Relaxed surfaces of Cd2PCl (I-42d)

Miller indices refer to the conventional cell with roughly a = 6.0 Å, c = 11.9 Å. A slab's termination, or an adsorbate's site, needn't be the most stable one. Unless it was free, the lattice is the bulk crystal's, which may come from another functional.

A (101) slab (12 Cd, 6 Cl and 6 P atoms), relaxed in r2SCAN with the first 10 atoms held:
24
Lattice="5.9468 0 0 -2.9734 6.9706 0 0 0 29.5694" pbc="T T F"
Cl 0 1.583 11.622
Cd 1.487 6.364 12.569
P 2.973 4.434 12.967
Cd 1.79 2.374 13.639
P 2.973 0.315 14.311
Cd -1.487 5.355 14.71
Cl 0 3.166 15.656
Cd 4.157 1.106 16.328
Cl 2.973 6.017 17.001
Cd 1.487 3.828 17.947
P 0.417 0.056 7.007
Cd 4.56 1.42 7.803
Cd 2.715 4.933 7.969
P 2.991 2.78 9.036
Cd 1.45 0.787 9.191
Cl -0.024 5.782 10.315
Cd 4.249 3.655 11.013
P 3.037 1.948 18.362
Cd -1.121 6.884 19.067
P -0.059 4.728 19.679
Cd 4.52 2.699 20.217
Cl -0.012 0.506 20.994
Cd 1.823 5.144 21.155
Cl 3.304 3.633 22.383

A (102) slab (20 Cd, 10 Cl and 10 P atoms), relaxed in r2SCAN with the first 8 atoms held:
40
Lattice="5.9468 0 0 0 17.3335 0 0 0 23.4729" pbc="T T F"
Cd 1.487 0.334 11.516
P 2.973 2.293 11.736
Cd 1.79 4.46 11.736
P 2.973 6.627 11.736
Cl 2.973 10.96 11.736
Cd 1.184 13.127 11.736
Cl 2.973 15.293 11.736
Cd 1.487 8.585 11.957
P 3.333 10.903 6.845
P 3.679 6.234 7.097
Cd 2.867 8.548 7.066
Cl 3.162 15.407 7.341
Cl 2.934 2.281 7.559
Cd 1.872 4.86 7.906
Cd 1.53 12.041 7.946
Cd 1.816 0.008 8.021
Cd 4.375 10.96 9.135
Cd 4.874 15.079 9.345
Cd 4.072 6.738 9.515
Cl 0.07 4.285 9.574
P 5.919 12.875 9.597
P 5.896 17.327 9.559
Cl 5.94 8.735 9.718
Cd 4.473 1.986 9.802
Cd 4.473 6.933 13.671
Cl 5.94 0.185 13.755
Cl 0.07 4.634 13.898
P 5.896 8.926 13.914
P 5.919 13.378 13.876
Cd 4.072 2.182 13.958
Cd 4.874 11.174 14.127
Cd 4.375 15.293 14.338
Cd 1.816 8.911 15.452
Cd 1.53 14.212 15.527
Cd 1.872 4.059 15.567
Cl 2.934 6.639 15.914
Cl 3.162 10.846 16.132
Cd 2.867 0.372 16.407
P 3.679 2.686 16.376
P 3.333 15.35 16.627
